Relaxed crystal structures

Zn2SnS4 (I-4), relaxed in HSE06:
{"group": "I-4", "cell": {"a": 5.392, "c": 10.946}, "sites": [["Sn", "2a", 0, 0, 0], ["Zn", "2b", 0, 0, 0.5], ["Zn", "2c", 0, 0.5, 0.25], ["S", "8g", 0.2601, 0.247, 0.1307]]}

HfSn2S6 (P-31m), relaxed in HSE06:
{"group": "P-31m", "cell": {"a": 6.356, "c": 6.902}, "sites": [["Hf", "1a", 0, 0, 0], ["Sn", "2c", "1/3", "2/3", 0], ["S", "6k", 0.3353, 0, 0.2096]]}

PbSn2I6 (P-31m), relaxed in HSE06:
{"group": "P-31m", "cell": {"a": 7.95, "c": 7.658}, "sites": [["Pb", "1a", 0, 0, 0], ["Sn", "2c", "1/3", "2/3", 0], ["I", "6k", 0.3381, 0, 0.2384]]}

Ca3SnSe4 (Cmmm), relaxed in HSE06:
{"group": "Cmmm", "cell": {"a": 11.964, "b": 8.469, "c": 4.222}, "sites": [["Sn", "2a", 0, 0, 0], ["Ca", "2b", 0.5, 0, 0], ["Ca", "4f", 0.25, 0.25, 0.5], ["Se", "4g", 0.2519, 0, 0], ["Se", "4j", 0, 0.2545, 0.5]]}

Sr3SnTe4 (Cmmm), relaxed in HSE06:
{"group": "Cmmm", "cell": {"a": 13.271, "b": 9.393, "c": 4.684}, "sites": [["Sn", "2a", 0, 0, 0], ["Sr", "2b", 0.5, 0, 0], ["Sr", "4f", 0.25, 0.25, 0.5], ["Te", "4g", 0.2459, 0, 0], ["Te", "4j", 0, 0.242, 0.5]]}

Ca3SnTe4 (Cmmm), relaxed in HSE06:
{"group": "Cmmm", "cell": {"a": 12.802, "b": 9.054, "c": 4.516}, "sites": [["Sn", "2a", 0, 0, 0], ["Ca", "2b", 0.5, 0, 0], ["Ca", "4f", 0.25, 0.25, 0.5], ["Te", "4g", 0.2501, 0, 0], ["Te", "4j", 0, 0.25, 0.5]]}

Sr3SnTe4 (R-3m), relaxed in HSE06:
{"group": "R-3m", "cell": {"a": 4.68, "c": 46.022}, "sites": [["Sn", "3a", 0, 0, 0], ["Sr", "3b", 0, 0, 0.5], ["Sr", "6c", 0, 0, 0.2515], ["Te", "6c", 0, 0, 0.3724], ["Te", "6c", 0, 0, 0.1242]]}

AgAlSnS4 (I-4), relaxed in HSE06:
{"group": "I-4", "cell": {"a": 5.751, "c": 10.314}, "sites": [["Ag", "2a", 0, 0, 0], ["Al", "2b", 0, 0, 0.5], ["Sn", "2c", 0, 0.5, 0.25], ["S", "8g", 0.2733, 0.2727, 0.127]]}

AgAlSnSe4 (I-4), relaxed in r2SCAN:
{"group": "I-4", "cell": {"a": 5.926, "c": 10.889}, "sites": [["Ag", "2a", 0, 0, 0], ["Al", "2b", 0, 0, 0.5], ["Sn", "2c", 0, 0.5, 0.25], ["Se", "8g", 0.2802, 0.2569, 0.1298]]}

AgAlSnSe4 (I-4), relaxed in HSE06:
{"group": "I-4", "cell": {"a": 5.97, "c": 10.871}, "sites": [["Ag", "2a", 0, 0, 0], ["Al", "2b", 0, 0, 0.5], ["Sn", "2c", 0, 0.5, 0.25], ["Se", "8g", 0.2777, 0.2611, 0.1296]]}

AgAlSnSe4 (I-4), relaxed in HSE06:
{"group": "I-4", "cell": {"a": 6.01, "c": 10.727}, "sites": [["Ag", "2a", 0, 0, 0], ["Sn", "2b", 0, 0, 0.5], ["Al", "2c", 0, 0.5, 0.25], ["Se", "8g", 0.2568, 0.2619, 0.1416]]}

AgAlSnSe4 (Imma), relaxed in HSE06:
{"group": "Imma", "cell": {"a": 7.942, "b": 7.697, "c": 11.016}, "sites": [["Ag", "4e", 0, 0.25, 0.1093], ["Al", "4b", 0, 0, 0.5], ["Sn", "4d", 0.25, 0.25, 0.75], ["Se", "8h", 0, 0.9896, 0.2645], ["Se", "8i", 0.2825, 0.25, 0.9933]]}
